Relaxed point defects in SiNi7 (P4332)

Each is one defect in a periodic cell, named by the atoms that it adds and removes. Nearby atoms may have rearranged, and its site needn't be the most stable one. Unless it was free, the lattice is the bulk crystal's, which may come from another functional.

One Ni vacancy (Ni55Si8, net moment 21.8 μB), relaxed in r2SCAN:
63
Lattice="-6.9437 -6.9437 0 0 6.9437 6.9437 -6.9437 0 -6.9437" pbc="T T T"
Si -13.016 -6.073 -6.073
Ni -11.279 -4.327 -6.062
Ni -9.56 -2.592 -6.058
Ni -7.818 -0.868 -6.074
Si -7.8 -2.604 -4.352
Ni -11.27 -6.062 -4.336
Ni -13.006 -4.336 -4.327
Ni -9.525 -4.29 -4.324
Ni -11.268 -2.581 -4.29
Ni -9.548 -0.917 -4.291
Ni -6.066 -0.866 -4.34
Ni -7.801 0.859 -4.345
Ni -9.535 -6.058 -2.616
Ni -11.233 -4.324 -2.581
Ni -7.86 -4.291 -2.604
Ni -13.002 -2.616 -2.592
Ni -6.093 -2.616 -2.592
Si -11.295 -0.856 -2.604
Ni -7.827 -0.918 -2.627
Si -4.34 -0.868 -2.604
Ni -9.535 0.851 -2.616
Ni -6.059 0.851 -2.604
Ni -7.809 2.601 -2.604
Ni -7.812 -6.074 -0.875
Si -9.548 -4.352 -0.856
Ni -6.085 -4.345 -0.857
Ni -11.235 -2.604 -0.917
Ni -7.862 -2.627 -0.883
Ni -4.343 -2.604 -0.865
Ni -13.018 -0.875 -0.868
Ni -9.57 -0.883 -0.918
Ni -6.089 -0.881 -0.872
Ni -2.617 -0.866 -0.884
Ni -11.283 0.878 -0.866
Ni -7.816 0.854 -0.881
Ni -4.341 0.858 -0.868
Si -9.548 2.604 -0.868
Ni -6.066 2.593 -0.863
Ni -7.827 4.326 -0.866
Ni -7.81 -4.34 0.878
Ni -9.56 -2.592 0.851
Ni -6.092 -2.604 0.885
Ni -11.289 -0.857 0.859
Ni -7.825 -0.872 0.854
Ni -4.351 -0.863 0.877
Ni -9.548 0.885 0.851
Si -6.079 0.865 0.865
Ni -2.604 0.873 0.863
Ni -7.812 2.602 0.858
Ni -4.34 2.611 0.866
Ni -6.081 4.34 0.873
Si -7.812 -2.604 2.604
Ni -9.548 -0.865 2.601
Ni -6.086 -0.868 2.602
Ni -7.807 0.877 2.593
Ni -4.333 0.866 2.604
Ni -6.078 2.604 2.611
Ni -2.59 2.62 2.602
Ni -4.342 4.353 2.62
Ni -7.81 -0.884 4.326
Ni -6.07 0.863 4.34
Ni -2.604 4.34 4.34
Ni -4.324 2.602 4.353

One Si vacancy (Ni56Si7, net moment 25.7 μB), relaxed in r2SCAN:
63
Lattice="-6.9437 -6.9437 0 0 6.9437 6.9437 -6.9437 0 -6.9437" pbc="T T T"
Ni -11.298 -4.347 -6.07
Ni -9.548 -2.603 -6.076
Ni -7.804 -0.853 -6.081
Ni -11.291 -6.07 -4.354
Ni -9.537 -0.857 -4.355
Ni -7.779 0.868 -4.372
Ni -13.014 -4.354 -4.347
Ni -9.54 -4.335 -4.341
Ni -11.285 -2.596 -4.335
Si -7.817 -2.62 -4.332
Ni -6.076 -0.858 -4.349
Ni -9.547 -6.076 -2.605
Ni -7.801 -4.355 -2.593
Ni -11.278 -4.341 -2.596
Ni -13.019 -2.605 -2.603
Ni -9.548 -2.605 -2.605
Ni -6.076 -2.614 -2.594
Si -11.275 -0.873 -2.62
Ni -7.808 -0.884 -2.625
Si -4.334 -0.876 -2.588
Ni -6.058 0.847 -2.622
Ni -9.537 0.868 -2.614
Ni -7.796 2.593 -2.614
Ni -7.797 -6.081 -0.86
Si -9.564 -4.332 -0.873
Ni -11.299 -2.593 -0.857
Ni -7.828 -2.625 -0.864
Ni -4.35 -2.614 -0.853
Ni -13.025 -0.86 -0.853
Ni -9.569 -0.864 -0.884
Ni -6.082 -0.874 -0.868
Ni -2.612 -0.867 -0.873
Ni -11.293 0.868 -0.858
Ni -7.811 0.861 -0.874
Ni -4.343 0.868 -0.865
Si -9.531 2.609 -0.876
Ni -6.076 2.589 -0.854
Ni -7.817 4.332 -0.867
Ni -6.076 -4.372 -0.836
Ni -9.566 0.886 0.847
Ni -2.585 0.889 0.85
Ni -7.802 -4.349 0.868
Ni -9.558 -2.594 0.868
Ni -6.097 -2.622 0.886
Ni -7.818 -0.868 0.861
Ni -4.354 -0.854 0.868
Ni -11.316 -0.836 0.868
Si -6.076 0.868 0.868
Ni -7.809 2.601 0.868
Ni -4.34 2.61 0.875
Ni -6.094 4.358 0.889
Si -7.82 -2.588 2.609
Ni -9.558 -0.853 2.593
Ni -6.076 -0.865 2.601
Ni -7.797 0.868 2.589
Ni -4.333 0.875 2.604
Ni -6.069 2.604 2.61
Ni -2.583 2.62 2.6
Ni -4.344 4.361 2.62
Ni -7.811 -0.873 4.332
Ni -2.603 4.341 4.341
Ni -6.054 0.85 4.358
Ni -4.324 2.6 4.361
